Relaxed structures: Ta3In2Se6

One point defect at a time was put into Ta3In2Se6: Ta-on-Se antisite; In vacancy; In-on-Ta antisite (site 2 of 2). The perfect cell has 33 atoms. Its lattice was held, and the atoms relaxed.

Ta3In2Se6 (C2), relaxed in PBEsol:
{"group": "C2", "cell": {"a": 10.314, "b": 5.955, "c": 8.895, "beta": 112.74}, "sites": [["In", "4c", 0.1663, 0.9999, 0.499], ["Se", "4c", 0.0662, 0.6659, 0.2021], ["Se", "4c", 0.0992, 0.1688, 0.7979], ["Se", "4c", 0.235, 0.1654, 0.2021], ["Ta", "2a", 0, 0.0001, 0], ["Ta", "4c", 0.167, 0.5, 0.001]]}

Ta3In2Se6 (started in C2), relaxed in r2SCAN:
{"group": "R32", "cell": {"a": 6.037, "c": 25.774}, "sites": [["In", "6c", 0, 0, 0.1487], ["Se", "18f", 0.001, 0.3366, 0.064], ["Ta", "3a", 0, 0, 0], ["Ta", "6c", 0, 0, 0.3331]]}

A neutral Ta-on-Se antisite in Ta3In2Se6 (C2), 33-atom cell, relaxed in PBEsol:
33
Lattice="0 3.4381 -8.2039 8.9324 -5.1571 0 -8.9324 -5.1571 0" pbc="T T T"
Ta 2.991 -1.741 -8.186
Ta -5.917 -0.063 -8.177
Ta 0.034 -0.085 -8.101
Ta -3.007 -1.723 -7.993
Se -0.857 -5.14 -6.704
Se 1.9 -3.47 -6.611
Se -6.971 -1.786 -6.58
Se -4.027 -3.519 -6.455
Se 5.013 -1.781 -6.543
Se 2.059 -0.008 -6.499
Se -1.001 1.705 -6.524
Se -0.971 -1.761 -6.392
Se -3.989 0.082 -6.448
In -2.646 -5.185 -4.583
In 2.832 -5.21 -4.162
In 0.084 0.192 -4.17
In -2.991 -1.685 -4.122
In 3.028 -1.81 -4.039
In -0.079 -6.687 -3.476
Ta -1.586 -4.596 -1.881
Se -0.992 -1.939 -1.778
Se -6.914 -5.184 -1.69
Se 4.986 -5.173 -1.656
Se -3.963 -3.48 -1.678
Se -0.984 -8.646 -1.641
Se 2.03 -6.919 -1.625
Se -3.819 -6.829 -1.646
Se 1.96 -3.508 -1.646
Ta -0.106 -6.638 -0.141
Ta 0.009 -0.15 -0.066
Ta 5.965 -3.446 -0.005
Ta -2.944 -1.777 -0.016
Ta 3.011 -1.745 -0.029

A neutral Ta-on-Se antisite in Ta3In2Se6 (C2), 33-atom cell, relaxed in r2SCAN:
33
Lattice="0 3.4856 -8.5912 9.0559 -5.2284 0 -9.0559 -5.2284 0" pbc="T T T"
Ta 3.04 -1.775 -8.566
Ta -5.975 -0.068 -8.577
Ta 0.031 -0.117 -8.506
Ta -3.047 -1.762 -8.389
Se -0.917 -5.231 -7.098
Se 1.931 -3.536 -7.012
Se -7.082 -1.817 -7.004
Se 5.075 -1.799 -6.913
Se 2.081 -0.026 -6.891
Se -1.028 1.694 -6.934
Se -4.047 -3.596 -6.848
Se -1.001 -1.779 -6.765
Se -4.04 0.056 -6.833
In -2.51 -5.157 -4.837
In 2.686 -5.298 -4.665
In 0.145 0.414 -4.503
In -2.95 -1.6 -4.308
In 3.102 -1.84 -3.883
In -0.055 -6.793 -3.414
Ta -1.611 -4.669 -1.893
Se -1.028 -1.989 -1.788
Se -7.031 -5.266 -1.678
Se 5.034 -5.273 -1.669
Se -4.002 -3.535 -1.686
Se -1 -8.779 -1.632
Se 2.054 -7.017 -1.611
Se -3.877 -6.946 -1.644
Se 2.001 -3.576 -1.643
Ta -0.131 -6.695 -0.142
Ta -0.031 -0.187 -0.075
Ta 6.024 -3.538 -0.019
Ta -3.008 -1.797 -0.013
Ta 3.054 -1.789 -0.02

A neutral In vacancy in Ta3In2Se6 (C2), 33-atom cell, relaxed in PBEsol:
32
Lattice="0 3.4381 -8.2039 8.9324 -5.1571 0 -8.9324 -5.1571 0" pbc="T T T"
Ta -2.962 -5.159 -8.2
Ta 2.979 -1.727 -8.201
Ta -5.951 0.001 -8.199
Ta -0.017 0.001 -8.2
Se -3.976 -3.439 -6.552
Se 1.987 0.015 -6.555
Se -0.981 -5.161 -6.539
Se 1.97 -3.443 -6.546
Se -6.954 -1.724 -6.546
Se -0.989 -1.727 -6.544
Se 4.974 -1.728 -6.548
Se -3.966 0.005 -6.545
Se -0.993 1.731 -6.541
In 2.873 -5.274 -4.089
In -2.834 -5.186 -4.095
In -2.987 -1.72 -4.107
In 2.978 -1.72 -4.107
In -0.045 0.142 -4.114
Se -0.994 -8.589 -1.665
Se -3.957 -6.886 -1.656
Se 1.978 -6.882 -1.654
Se -0.983 -5.158 -1.663
Se 4.966 -5.152 -1.651
Se -6.946 -5.141 -1.658
Se -3.978 -3.439 -1.658
Se -0.986 -1.723 -1.66
Se 1.973 -3.443 -1.648
Ta -5.952 -6.864 -0.005
Ta -0.011 -6.88 -0.005
Ta -2.971 -5.153 -0.003
Ta 8.927 -5.154 0
Ta -2.969 -1.727 0

A neutral In vacancy in Ta3In2Se6 (C2), 33-atom cell, relaxed in r2SCAN:
32
Lattice="0 3.4856 -8.5912 9.0559 -5.2284 0 -9.0559 -5.2284 0" pbc="T T T"
Se -4.039 -3.497 -6.954
Se 1.998 -3.505 -6.96
Se 5.054 -1.748 -6.96
Se -4.029 0.016 -6.951
Se 2.006 0.024 -6.96
Se -1.004 -5.236 -6.939
Se -7.049 -1.743 -6.941
Se -0.991 -1.745 -6.949
Se -1.001 1.751 -6.938
In 3.026 -1.75 -4.76
In -3.033 -1.75 -4.768
In 2.965 -5.305 -3.887
In -2.923 -5.238 -3.898
In -0.041 0.095 -3.946
Se -1.013 -8.705 -1.664
Se -4.025 -6.984 -1.66
Se -7.039 -5.22 -1.668
Se -0.989 -5.228 -1.657
Se -4.032 -3.476 -1.659
Se -1.004 -1.749 -1.666
Se 2.001 -6.988 -1.647
Se 5.047 -5.227 -1.648
Se 2 -3.475 -1.649
Ta -3.002 -8.705 -0.003
Ta -0.021 -6.984 -0.006
Ta -6.039 -6.946 -0.015
Ta -3.018 -5.227 -0.012
Ta 3.019 -5.229 -0.01
Ta -6.035 -3.507 -0.004
Ta -0.019 -3.473 -0.003
Ta -2.997 -1.755 -0.01
Ta 0 0 0

A neutral In-on-Ta antisite (site 2 of 2) in Ta3In2Se6 (C2), 33-atom cell, relaxed in PBEsol:
33
Lattice="0 3.4381 -8.2039 8.9324 -5.1571 0 -8.9324 -5.1571 0" pbc="T T T"
Ta -5.955 -3.434 -8.195
Ta -3.072 -1.6 -8.201
Ta 5.863 -0.117 -8.179
Ta -5.812 -0.028 -8.192
Ta -0.048 0.147 -8.187
Ta -0.053 3.295 -8.191
Se -3.954 -3.437 -6.568
Se 2.076 -3.433 -6.555
Se -6.96 -1.703 -6.562
Se -1.035 -1.636 -6.55
Se 1.982 -0.015 -6.571
Se -1.041 -5.244 -6.534
Se 4.986 -1.782 -6.463
Se -3.939 0.058 -6.464
Se -1.055 1.726 -6.453
In -2.969 -1.715 -4.181
In -2.963 -5.172 -4.119
In 2.943 -5.149 -4.125
In 2.983 -1.715 -4.068
In 0.001 0.012 -4.128
In -0.005 -6.882 -3.955
Se -1.085 -8.746 -1.682
Se 2.155 -6.883 -1.691
Se 4.997 -5.172 -1.736
Se -1.07 -5.005 -1.684
Se -3.968 -3.403 -1.738
Se -1.019 -1.735 -1.739
Se -3.935 -6.888 -1.617
Se -6.958 -5.13 -1.621
Se 1.963 -3.457 -1.624
In -0.003 -6.888 -0.079
Ta 3.124 -5.134 0
Ta -2.974 -1.721 -0.016

A neutral In-on-Ta antisite (site 2 of 2) in Ta3In2Se6 (C2), 33-atom cell, relaxed in r2SCAN (doubtful: the cells may differ in a second way, such as a distortion that only some of them made, so their differences needn't come from the stated change):
33
Lattice="0 3.4856 -8.5912 9.0559 -5.2284 0 -9.0559 -5.2284 0" pbc="T T T"
Ta -3.12 -1.601 -8.587
Ta 5.933 -0.137 -8.577
Ta -5.869 -0.024 -8.587
Ta -0.067 0.163 -8.583
Se -4.006 -3.477 -6.968
Se -7.063 -1.731 -6.977
Se 2.011 -0.019 -6.977
Se -1.063 -5.329 -6.934
Se 2.122 -3.483 -6.943
Se 5.04 -1.815 -6.855
Se -1.064 -1.638 -6.923
Se -1.074 1.771 -6.852
Se -3.979 0.05 -6.848
In -2.948 -5.257 -4.689
In 2.916 -5.214 -4.696
In 0.025 0.015 -4.7
In -3.049 -1.734 -4.071
In 3.052 -1.72 -3.802
In 0.012 -7.008 -3.742
Se -1.03 -1.751 -1.755
Se -1.086 -8.85 -1.661
Se 2.168 -6.976 -1.667
Se 5.049 -5.243 -1.746
Se -1.079 -5.097 -1.656
Se -4.016 -3.464 -1.747
Se -3.97 -6.974 -1.615
Se -7.062 -5.189 -1.624
Se 1.987 -3.522 -1.626
In -0.003 -6.973 -0.016
Ta 3.187 -5.207 -0.006
Ta -3.017 -1.744 -0.023
Ta 3.02 -1.742 -0.004
Ta -0.068 -0.162 -0.005
